Relaxed structures from a DFT study of these cases:
- an O vacancy near the interface of amorphous HfO2 on amorphous In3GaZn2O8
- an O vacancy with added F near the interface of amorphous HfO2 on amorphous In3GaZn2O8

They can include metastable forms and reference structures, such as a clean host or a free molecule. Learned potentials proposed many of the starting structures, and made any amorphous part.

A periodic cell (Ga10Hf40In30O159Zn20, charge +1, net moment 1 μB), relaxed in HSE06:
259
Lattice="11 0 0 0 11 0 0 0 26.6804" pbc="T T T"
O 5.168 3.295 0.037
O 4.325 5.868 0.317
In 1.758 9.322 0.262
Ga 0.83 4.099 0.712
O 3.579 8.434 0.699
O 10.466 5.433 0.893
In 9.665 1.823 0.98
O 0.405 7.838 1.109
Zn 4.881 1.75 1.158
O 6.871 9.842 1.3
O 7.049 5.391 1.403
Zn 6.867 7.453 1.434
O 8.823 7.478 1.632
In 9.799 9.361 1.812
O 0.546 2.656 1.925
O 1.93 5.098 1.905
O 0.792 10.239 1.942
Zn 5.756 4.092 1.992
In 3.681 6.591 2.1
In 4.861 9.625 2.083
Zn 7.202 0.481 2.26
O 9.201 0.279 2.437
In 1.773 1.019 2.356
In 8.861 5.277 2.37
Ga 0.728 6.468 2.367
O 3.487 2.177 2.541
O 6.367 2.275 2.483
O 9.121 3.198 2.781
O 5.374 7.679 2.779
O 3.132 10.446 3.076
O 2.117 7.36 3.229
Zn 3.038 3.924 3.284
O 4.651 5.051 3.306
O 10.505 5.95 3.627
O 5.802 10.774 3.667
In 1.582 9.218 3.791
Zn 4.289 0.94 3.935
O 10.331 9.098 3.928
Zn 7.636 2.489 3.959
In 10.959 3.469 4.017
O 0.648 1.307 4.281
O 7.931 5.655 4.269
In 9.916 0.122 4.536
In 5.784 6.553 4.622
In 9.231 7.4 4.676
O 1.836 4.037 4.751
O 7.279 8.122 4.83
O 8.023 0.733 4.947
In 6.642 9.937 5.387
O 3.446 1.327 5.568
O 7.048 3.12 5.706
O 9.798 3.711 5.672
O 3.827 6.896 5.661
O 1.861 9.241 5.82
Ga 8.081 4.672 5.885
In 2.594 5.269 6.249
In 1.518 1.13 6.292
O 6.312 5.538 6.346
O 4.75 9.694 6.392
O 10.671 0.029 6.519
O 9.884 7.912 6.559
Ga 3.383 8.432 6.577
Zn 5.496 3.593 6.9
Ga 4.243 0.388 6.966
In 7.623 1.45 6.959
Zn 0.302 9.149 7
O 7.491 10.378 7.226
O 5.565 1.562 7.408
O 3.827 4.263 7.512
O 8.795 5.304 7.49
O 1.008 5.517 7.497
In 10.57 3.975 7.694
O 2.712 0.272 7.944
O 0.844 2.254 7.935
Ga 9.139 7.039 7.958
O 9.086 2.309 8.078
Zn 6.356 6.058 8.171
O 2.852 8.078 8.308
In 10.288 0.566 8.577
O 7.528 7.562 8.742
O 6.331 4.081 8.809
O 0.465 9.753 8.874
Zn 1.465 6.711 9.003
In 7.033 9.667 9.101
O 10.405 7.018 9.3
Zn 5.433 1.333 9.435
Zn 2.123 1.925 9.382
In 2.596 9.778 9.55
In 4.304 4.459 9.563
O 5.025 10.398 9.574
O 7.3 1.264 9.729
In 8.021 3.367 9.755
O 10.038 4.236 9.805
O 5.269 6.409 9.826
O 9.035 10.042 9.751
O 3.983 2.45 9.896
O 2.655 5.648 10.265
Ga 10.493 8.795 10.277
O 10.431 1.195 10.524
O 1.315 8.029 10.73
O 2.312 0.441 10.76
Ga 9.8 5.904 10.793
In 7 7.049 10.985
In 3.774 7.187 11.106
O 1.65 2.962 11.199
O 8.007 5.267 11.164
O 6.635 9.061 11.164
In 8.526 0.591 11.255
O 9.159 7.66 11.335
O 3.567 9.143 11.541
Ga 5.158 10.127 11.535
In 10.613 3.027 11.583
O 8.519 2.709 11.771
Zn 0.753 0.378 11.862
In 3.559 1.914 11.934
O 4.041 4.061 12.111
In 2.031 4.781 12.123
O 10.796 9.684 12.103
O 5.423 0.88 12.219
O 10.874 5.234 12.181
O 5.39 6.745 12.534
In 1.308 8.312 12.803
Zn 8.055 4.214 12.904
O 8.052 10.699 13.018
In 9.111 8.799 13.09
O 10.823 1.522 13.162
O 2.581 6.59 13.204
Ga 4.979 5.093 13.264
O 2.614 1.008 13.573
O 5.195 9.856 13.668
O 6.396 4.09 13.787
O 10.685 7.491 13.881
O 1.234 3.939 13.967
Zn 5.863 8.049 13.96
O 7.72 7.745 14.1
Hf 6.363 0.408 14.199
Zn 3.371 10.364 14.331
O 9.19 4.617 14.425
Hf 10.974 5.582 14.387
Zn 9.783 0.75 14.693
Hf 1.19 2.037 14.687
O 2.22 8.766 14.679
O 4.329 5.293 15.006
O 5.213 1.922 15.082
Hf 3.139 6.977 15.338
O 8.081 0.424 15.385
O 0.487 10.967 15.394
Zn 8.295 6.708 15.554
O 10.437 2.453 15.668
O 4.889 7.974 15.656
Hf 5.836 3.882 15.754
O 1.487 5.919 15.848
O 2.466 2.39 16.232
O 5.862 10.765 16.179
O 10.007 5.947 16.276
O 3.112 10.727 16.288
O 7.493 2.786 16.376
Hf 9.245 3.873 16.44
O 6.988 5.419 16.378
Hf 1.365 9.739 16.648
Hf 4.348 1.212 16.831
O 7.64 7.918 17.062
Hf 5.815 8.926 17.18
Hf 7.792 0.9 17.305
O 4.692 3.38 17.333
O 2.518 7.825 17.297
O 10.803 8.285 17.379
O 0.129 4.104 17.615
Hf 0.641 6.414 17.664
O 9.481 10.667 17.667
Hf 2 3.306 17.914
O 8.621 4.625 18.244
O 5.957 1.269 18.322
O 9.238 2.051 18.268
Hf 7.078 6.011 18.337
Hf 9.041 8.793 18.331
O 5.3 7.373 18.4
O 4.492 9.883 18.51
O 7.224 10.012 18.497
O 1.289 10.65 18.47
O 3.363 1.888 18.664
O 2.188 5.173 18.724
O 0.892 2.108 19.122
Hf 10.483 0.543 19.231
O 5.967 4.814 19.33
Hf 3.584 8.12 19.298
Hf 5.241 2.995 19.419
Hf 10.046 3.647 19.441
O 10.676 5.847 19.522
O 8.355 7.164 19.488
O 1.462 7.69 19.721
Hf 2.51 0.638 20.046
O 9.993 9.47 20.017
Hf 5.91 10.697 20.001
O 6.789 2.456 20.556
Hf 1.522 5.763 20.635
O 4.523 1.036 20.691
O 9.844 1.911 20.725
O 3.607 6.619 20.682
O 2.738 9.663 20.696
O 8.734 4.456 20.775
O 5.137 9.031 20.88
O 0.664 0.152 20.992
O 0.504 3.968 21.029
O 4.256 3.699 21.116
Hf 9.301 6.316 21.126
Hf 0.716 9.052 21.17
O 7.371 10.684 21.322
O 2.318 1.888 21.678
O 0.099 6.963 21.891
Hf 7.485 3.47 22.031
Hf 0.354 2.119 22.058
O 8.056 7.609 22.067
Hf 4.383 5.475 22.204
O 6.4 5.187 22.358
O 2.256 5.614 22.537
Hf 3.943 9.058 22.504
Hf 4.161 2.171 22.579
Hf 8.251 9.539 22.573
O 1.985 8.524 22.784
O 10.251 9.418 22.808
O 4.238 10.989 23.028
O 8.813 5.356 23.107
O 4.893 7.333 23.229
O 6.18 2.296 23.325
O 8.876 2.588 23.329
O 4.067 4.034 23.632
O 0.585 0.678 23.729
Hf 7.195 6.625 23.732
O 0.429 3.233 23.796
Hf 1.354 6.862 23.806
O 7.227 8.719 24.132
O 8.551 10.898 24.26
O 3.173 1.821 24.433
Hf 9.748 4.183 24.512
O 3.77 9.153 24.741
Hf 10.502 10.266 24.693
Hf 7.538 1.732 24.753
O 10.916 5.919 24.897
Hf 4.039 0.099 25.045
O 5.72 5.736 24.967
O 2.833 6.307 25.014
O 0.576 8.524 25.245
O 5.997 0.267 25.336
Hf 1.198 1.899 25.268
O 8.04 3.548 25.493
O 8.367 6.382 25.465
Hf 3.89 4.391 25.607
Hf 4.513 7.415 25.576
Hf 7.334 9.817 25.975
O 10.914 0.553 26.219
O 10.607 3.127 26.196
O 2.173 3.543 26.229
Zn 6.959 4.939 26.238
Hf 10.03 7.121 26.337
O 9.303 9.188 26.276
O 2.487 0.258 26.388
O 6.207 8.133 26.365
O 8.042 0.99 26.63

A periodic cell (FGa10Hf40In30O159Zn20, charge +1), relaxed in r2SCAN:
260
Lattice="11 0 0 0 11 0 0 0 26.6804" pbc="T T T"
O 4.322 5.793 0.323
In 1.759 9.232 0.268
F 4.649 0.33 0.615
Zn 6.202 1.681 0.616
Ga 0.803 4.117 0.74
O 3.574 8.355 0.718
O 10.423 5.417 0.891
In 9.67 1.814 1.003
O 0.367 7.811 1.139
O 6.869 9.988 1.303
O 6.974 5.215 1.429
Zn 6.822 7.25 1.38
O 8.762 7.434 1.609
In 9.805 9.331 1.809
In 2.03 1.028 1.885
O 0.583 2.597 1.87
O 0.803 10.27 1.893
Zn 5.54 3.902 2.026
O 1.881 5.107 1.972
In 3.651 6.529 2.119
In 4.912 9.536 2.067
O 9.222 0.256 2.428
In 8.831 5.26 2.366
O 6.418 2.159 2.512
O 3.554 2.299 2.493
Ga 0.728 6.507 2.454
Zn 7.278 0.281 2.732
O 5.404 7.588 2.749
O 9.156 3.177 2.76
O 3.201 10.485 2.899
O 2.128 7.43 3.25
Zn 2.973 3.862 3.38
O 4.604 5.002 3.358
O 10.475 5.95 3.652
In 1.627 9.354 3.738
Zn 4.322 1.034 3.777
O 5.724 10.655 3.754
Zn 7.685 2.567 3.939
O 10.343 9.083 3.911
In 10.975 3.37 4.008
O 0.653 1.302 4.286
O 7.897 5.612 4.263
In 9.955 0.11 4.542
In 5.784 6.484 4.609
In 9.242 7.387 4.692
O 1.793 4.001 4.844
O 7.276 8.072 4.846
O 8.003 0.686 4.868
O 3.483 1.302 5.473
In 6.617 9.857 5.473
O 7.034 3.101 5.676
O 9.768 3.672 5.656
O 3.839 6.888 5.657
O 1.885 9.285 5.786
Ga 8.075 4.66 5.891
In 1.535 1.203 6.244
In 2.597 5.281 6.283
O 6.298 5.499 6.372
O 10.674 0.034 6.532
O 4.758 9.666 6.481
O 9.892 7.956 6.569
Ga 3.371 8.424 6.562
Ga 4.236 0.405 6.899
In 7.636 1.441 6.914
Zn 5.484 3.578 6.9
Zn 0.339 9.169 6.991
O 7.55 10.373 7.239
O 5.574 1.547 7.398
O 3.808 4.216 7.53
O 8.802 5.331 7.475
O 0.985 5.552 7.499
In 10.562 3.987 7.685
O 2.717 0.326 7.91
O 0.839 2.277 7.933
Ga 9.132 7.074 7.957
O 9.062 2.32 8.082
Zn 6.356 6.068 8.18
O 2.839 8.07 8.295
In 10.299 0.568 8.569
O 7.516 7.582 8.744
O 6.328 4.072 8.803
O 0.499 9.756 8.871
Zn 1.448 6.724 9.006
In 7.029 9.707 9.128
O 10.397 7.027 9.3
Zn 5.415 1.309 9.414
Zn 2.128 1.944 9.359
In 2.638 9.809 9.515
In 4.314 4.455 9.586
O 4.963 10.378 9.608
O 7.28 1.175 9.724
In 8.007 3.344 9.759
O 10.034 4.239 9.806
O 5.272 6.425 9.825
O 9.061 10.025 9.756
O 3.988 2.435 9.891
O 2.647 5.647 10.246
Ga 10.512 8.795 10.272
O 10.436 1.205 10.518
O 2.314 0.456 10.744
O 1.329 8.005 10.724
Ga 9.79 5.906 10.79
In 7.005 7.069 11.007
In 3.754 7.212 11.082
O 1.657 2.966 11.197
O 7.993 5.257 11.166
O 6.64 9.096 11.189
In 8.542 0.565 11.27
O 9.157 7.657 11.349
In 10.608 3.036 11.587
O 3.532 9.159 11.614
Ga 5.141 10.131 11.576
Zn 0.765 0.383 11.847
O 8.495 2.691 11.774
In 3.56 1.918 11.935
O 4.061 4.077 12.082
In 2.032 4.795 12.117
O 10.808 9.693 12.09
O 5.433 0.891 12.245
O 10.867 5.241 12.186
O 5.38 6.772 12.536
In 1.35 8.352 12.798
Zn 8.057 4.218 12.9
In 9.131 8.794 13.113
O 8.076 10.699 13.059
O 10.816 1.508 13.151
O 2.573 6.591 13.22
Ga 4.991 5.107 13.251
O 2.607 0.992 13.575
O 5.205 9.853 13.686
O 6.402 4.1 13.794
O 10.714 7.512 13.893
O 1.233 3.934 13.967
Zn 5.866 8.045 13.985
O 7.718 7.698 14.074
Hf 6.361 0.419 14.214
Zn 3.38 10.366 14.336
O 9.197 4.611 14.414
Hf 10.982 5.597 14.383
Zn 9.771 0.721 14.668
Hf 1.179 2.036 14.682
O 2.235 8.772 14.702
O 4.32 5.292 14.992
O 5.2 1.933 15.09
Hf 3.146 6.978 15.341
O 8.078 0.44 15.404
O 0.475 10.948 15.384
Zn 8.293 6.707 15.56
O 10.426 2.432 15.658
O 4.898 7.974 15.68
Hf 5.816 3.897 15.758
O 1.497 5.915 15.851
O 2.463 2.372 16.223
O 5.855 10.766 16.185
O 10.005 5.958 16.268
O 3.117 10.718 16.297
O 7.479 2.808 16.378
Hf 9.25 3.866 16.42
O 6.952 5.449 16.377
Hf 1.362 9.737 16.648
Hf 4.338 1.208 16.834
O 7.642 7.946 17.046
Hf 5.818 8.941 17.201
Hf 7.79 0.921 17.317
O 4.646 3.422 17.343
O 2.527 7.824 17.317
O 10.81 8.292 17.375
O 0.147 4.114 17.589
Hf 0.648 6.421 17.659
O 9.488 10.678 17.657
Hf 2.029 3.319 17.9
O 9.252 2.076 18.232
O 8.625 4.641 18.219
O 5.939 1.284 18.309
Hf 7.074 6.019 18.337
Hf 9.045 8.804 18.325
O 5.305 7.386 18.427
O 4.495 9.899 18.544
O 7.233 10.033 18.526
O 1.301 10.654 18.477
O 3.364 1.883 18.673
O 2.199 5.182 18.729
O 0.901 2.13 19.111
Hf 10.495 0.556 19.212
Hf 3.577 8.137 19.305
Hf 5.224 3.006 19.415
Hf 10.06 3.667 19.41
O 5.982 4.818 19.355
O 10.686 5.861 19.506
O 8.357 7.177 19.472
O 1.466 7.709 19.735
O 9.993 9.469 20.02
Hf 5.928 10.728 20.036
Hf 2.51 0.654 20.068
O 6.817 2.436 20.482
Hf 1.53 5.769 20.634
O 4.52 1.049 20.726
O 9.828 1.925 20.679
O 8.737 4.488 20.734
O 3.617 6.617 20.672
O 2.743 9.684 20.726
O 0.648 0.17 20.997
O 0.492 3.978 21.032
O 5.156 9.084 20.95
O 4.266 3.702 21.127
Hf 9.31 6.341 21.115
Hf 0.718 9.064 21.18
O 7.386 10.729 21.374
O 2.298 1.908 21.707
Hf 7.486 3.484 21.945
O 0.107 6.973 21.89
O 8.025 7.609 22.043
Hf 0.306 2.131 22.052
Hf 4.388 5.495 22.204
O 6.406 5.193 22.351
O 2.26 5.614 22.539
Hf 4.131 2.174 22.615
Hf 3.936 9.121 22.557
Hf 8.25 9.516 22.577
O 1.982 8.55 22.818
O 10.253 9.402 22.807
O 4.202 0.04 23.119
O 8.848 5.395 23.074
O 6.201 2.3 23.228
O 8.946 2.581 23.192
O 4.835 7.358 23.263
O 4.073 4.05 23.639
O 0.594 0.68 23.727
Hf 7.216 6.598 23.746
O 0.443 3.259 23.784
Hf 1.356 6.863 23.809
O 7.238 8.682 24.158
O 8.586 10.87 24.258
O 3.201 1.882 24.539
Hf 9.749 4.211 24.481
Hf 7.592 1.704 24.559
Hf 10.526 10.254 24.69
O 3.763 9.197 24.836
O 10.915 5.92 24.897
O 5.732 5.758 24.968
O 2.812 6.296 25.039
Hf 4.038 0.149 25.184
O 6.072 0.268 25.192
Hf 1.134 1.937 25.263
O 7.994 3.549 25.311
O 0.572 8.507 25.26
O 8.358 6.331 25.479
Hf 3.888 4.319 25.62
Hf 4.496 7.385 25.573
Hf 7.319 9.795 25.986
O 10.772 0.613 26.181
O 10.567 3.17 26.175
Zn 6.872 4.794 26.248
O 2.153 3.547 26.27
Hf 10.005 7.087 26.348
O 9.286 9.185 26.287
O 2.296 0.281 26.379
O 6.174 8.154 26.431
O 7.947 1.155 26.591
O 5.308 3.27 26.62

A periodic cell (FGa10Hf40In30O159Zn20, net moment 1 μB), relaxed in r2SCAN:
260
Lattice="11 0 0 0 11 0 0 0 26.6804" pbc="T T T"
O 7.921 0.98 0.033
O 4.353 5.694 0.288
In 1.787 9.243 0.252
F 4.605 0.246 0.627
Ga 0.865 4.07 0.732
O 3.6 8.321 0.708
O 10.526 5.417 0.902
In 9.642 1.825 0.964
Zn 4.926 2.193 1.148
O 0.428 7.8 1.123
O 6.9 9.744 1.308
O 7.013 5.301 1.425
Zn 6.894 7.388 1.401
O 8.84 7.416 1.627
In 9.819 9.339 1.806
O 0.546 2.639 1.934
O 0.835 10.209 1.926
O 1.958 5.042 1.974
Zn 7.227 0.467 2.134
In 3.711 6.48 2.067
In 4.89 9.521 2.099
In 8.896 5.275 2.321
O 9.215 0.266 2.446
In 1.793 1 2.363
Ga 0.765 6.452 2.398
O 3.513 2.211 2.491
O 6.348 2.285 2.537
Zn 6.041 4.186 2.628
O 9.098 3.178 2.751
O 5.41 7.574 2.77
O 3.194 10.431 3.072
O 2.178 7.315 3.258
Zn 3.011 3.867 3.38
O 4.599 5.037 3.509
O 5.859 10.769 3.587
O 10.537 5.882 3.654
In 1.649 9.191 3.831
Zn 4.377 0.962 3.857
O 10.382 9.048 3.919
Zn 7.741 2.381 3.975
In 10.942 3.478 3.999
O 7.883 5.613 4.212
O 0.676 1.312 4.26
In 9.971 0.074 4.546
In 5.761 6.612 4.701
In 9.252 7.371 4.68
O 1.827 3.906 4.877
O 7.296 8.107 4.881
O 8.068 0.704 4.981
In 6.683 9.963 5.367
O 3.516 1.402 5.472
O 7.03 3.09 5.662
O 9.768 3.689 5.672
O 3.868 6.906 5.772
Ga 8.062 4.655 5.85
O 1.903 9.147 5.89
In 1.556 1.359 6.243
In 2.609 5.268 6.275
O 6.308 5.488 6.358
O 4.772 9.721 6.38
O 10.749 0.093 6.535
O 9.881 8.003 6.555
Ga 3.438 8.441 6.678
Ga 4.254 0.439 6.878
Zn 5.478 3.581 6.866
In 7.638 1.461 6.984
Zn 0.325 9.205 7.007
O 7.511 10.382 7.239
O 5.57 1.573 7.426
O 8.784 5.377 7.439
O 3.805 4.196 7.532
O 0.986 5.602 7.474
In 10.54 4.044 7.698
O 2.716 0.382 7.857
Ga 9.116 7.123 7.937
O 0.852 2.36 7.954
O 9.085 2.35 8.112
Zn 6.456 6.033 8.166
O 3.003 8.102 8.482
In 10.334 0.601 8.579
O 6.357 4.049 8.791
O 7.52 7.607 8.754
O 0.536 9.766 8.899
Zn 1.385 6.711 9.021
In 7.037 9.725 9.126
O 10.369 7.053 9.286
Zn 5.418 1.331 9.436
Zn 2.097 2.08 9.412
In 2.647 9.974 9.482
In 4.354 4.452 9.576
O 4.925 10.41 9.608
O 7.286 1.173 9.726
In 8.023 3.358 9.785
O 10.033 4.28 9.818
O 5.337 6.391 9.768
O 9.084 10.049 9.751
O 3.991 2.454 9.917
O 2.676 5.653 10.197
Ga 10.517 8.805 10.291
O 10.449 1.25 10.528
In 3.75 7.382 10.654
O 2.292 0.546 10.758
Ga 9.781 5.943 10.8
O 1.272 7.902 10.76
In 6.985 7.087 11.048
O 1.647 3.035 11.199
O 7.985 5.284 11.177
O 6.585 9.107 11.154
In 8.564 0.585 11.272
O 9.143 7.69 11.351
In 10.61 3.079 11.638
O 3.47 9.175 11.585
Ga 5.098 10.149 11.585
O 8.495 2.711 11.792
Zn 0.758 0.402 11.874
In 3.556 1.966 11.97
O 4.042 4.101 12.096
In 2.041 4.874 12.087
O 10.826 9.702 12.087
O 5.418 0.911 12.238
O 10.863 5.279 12.186
O 5.242 6.833 12.462
In 1.364 8.349 12.805
Zn 8.088 4.263 12.918
O 8.05 10.689 13.033
In 9.126 8.808 13.13
O 10.788 1.516 13.166
Ga 4.981 5.17 13.219
O 2.266 6.497 13.447
O 2.587 1.003 13.577
O 5.171 9.865 13.656
O 6.404 4.168 13.754
O 1.204 3.912 13.943
O 10.679 7.575 13.944
Zn 5.806 8.04 13.942
O 7.664 7.667 14.002
Hf 6.352 0.419 14.202
O 9.254 4.65 14.404
Hf 0.067 5.656 14.392
Zn 3.364 10.382 14.356
Zn 9.765 0.728 14.694
Hf 1.165 2.053 14.693
O 2.243 8.782 14.718
O 4.332 5.32 14.979
O 5.209 1.952 15.053
O 8.068 0.407 15.396
Hf 3.115 6.961 15.382
O 0.462 10.947 15.376
Zn 8.304 6.721 15.508
O 10.41 2.424 15.688
Hf 5.837 3.91 15.719
O 4.879 7.984 15.656
O 1.516 5.844 15.954
O 2.461 2.419 16.216
O 5.82 10.77 16.152
O 7.503 2.806 16.338
O 6.991 5.443 16.35
O 10.019 5.987 16.271
O 3.089 10.763 16.303
Hf 9.257 3.906 16.404
Hf 1.346 9.746 16.644
Hf 4.339 1.242 16.815
O 7.644 7.947 17.015
Hf 5.81 8.939 17.171
Hf 7.794 0.926 17.31
O 4.7 3.416 17.313
O 2.516 7.838 17.323
O 10.803 8.304 17.377
O 0.104 4.1 17.613
Hf 0.623 6.431 17.7
O 9.491 10.68 17.651
Hf 1.983 3.321 17.91
O 8.608 4.629 18.216
O 5.946 1.282 18.29
O 9.207 2.049 18.299
Hf 7.076 6.021 18.317
Hf 9.032 8.806 18.315
O 5.301 7.384 18.392
O 4.492 9.894 18.516
O 7.226 10.032 18.491
O 1.283 10.655 18.471
O 3.356 1.9 18.652
O 2.181 5.166 18.742
O 0.873 2.113 19.117
Hf 10.47 0.541 19.241
O 5.973 4.835 19.342
Hf 3.566 8.137 19.283
Hf 5.242 3.011 19.396
Hf 10.028 3.649 19.436
O 10.658 5.843 19.519
O 8.35 7.172 19.463
O 1.438 7.689 19.718
Hf 2.506 0.638 20.038
O 9.983 9.469 20.01
Hf 5.92 10.708 20.015
O 6.793 2.425 20.515
Hf 1.514 5.756 20.642
O 3.614 6.625 20.642
O 4.514 1.026 20.689
O 9.819 1.914 20.742
O 8.706 4.461 20.75
O 2.734 9.661 20.692
O 5.15 9.056 20.911
O 0.654 0.149 20.994
O 0.487 3.972 21.033
O 4.244 3.686 21.069
Hf 9.287 6.315 21.127
Hf 0.709 9.052 21.177
O 7.384 10.692 21.338
O 2.303 1.892 21.671
O 0.09 6.956 21.894
Hf 7.496 3.425 22.012
Hf 0.338 2.117 22.07
Hf 4.419 5.482 22.134
O 8.036 7.594 22.056
O 6.422 5.152 22.346
O 2.279 5.628 22.517
Hf 3.941 9.068 22.531
Hf 4.149 2.155 22.57
Hf 8.246 9.521 22.589
O 1.981 8.533 22.796
O 10.244 9.402 22.8
O 4.186 0 23.054
O 8.845 5.344 23.095
O 4.867 7.309 23.231
O 6.17 2.289 23.283
O 8.857 2.572 23.345
O 4.039 4.046 23.54
O 0.563 0.667 23.71
O 0.429 3.23 23.796
Hf 7.236 6.567 23.771
Hf 1.353 6.847 23.803
O 7.266 8.655 24.153
O 8.564 10.884 24.285
O 3.201 1.865 24.466
Hf 9.73 4.169 24.536
Hf 10.503 10.249 24.699
Hf 7.475 1.715 24.773
O 3.825 9.139 24.776
O 5.743 5.687 24.94
O 10.941 5.878 24.893
O 2.816 6.266 25.021
Hf 4.049 0.11 25.103
O 6.064 0.162 25.16
O 0.561 8.469 25.233
Hf 1.169 1.863 25.27
O 8.059 3.514 25.541
Hf 3.869 4.285 25.504
O 8.406 6.317 25.476
Hf 4.521 7.339 25.55
Hf 7.325 9.766 25.968
O 2.281 0.157 26.167
O 10.785 0.582 26.203
O 5.32 3.079 26.227
O 10.632 3.137 26.2
O 2.209 3.466 26.282
Zn 6.743 4.69 26.312
Hf 10.053 7.09 26.319
O 9.307 9.153 26.281
O 6.207 8.059 26.357
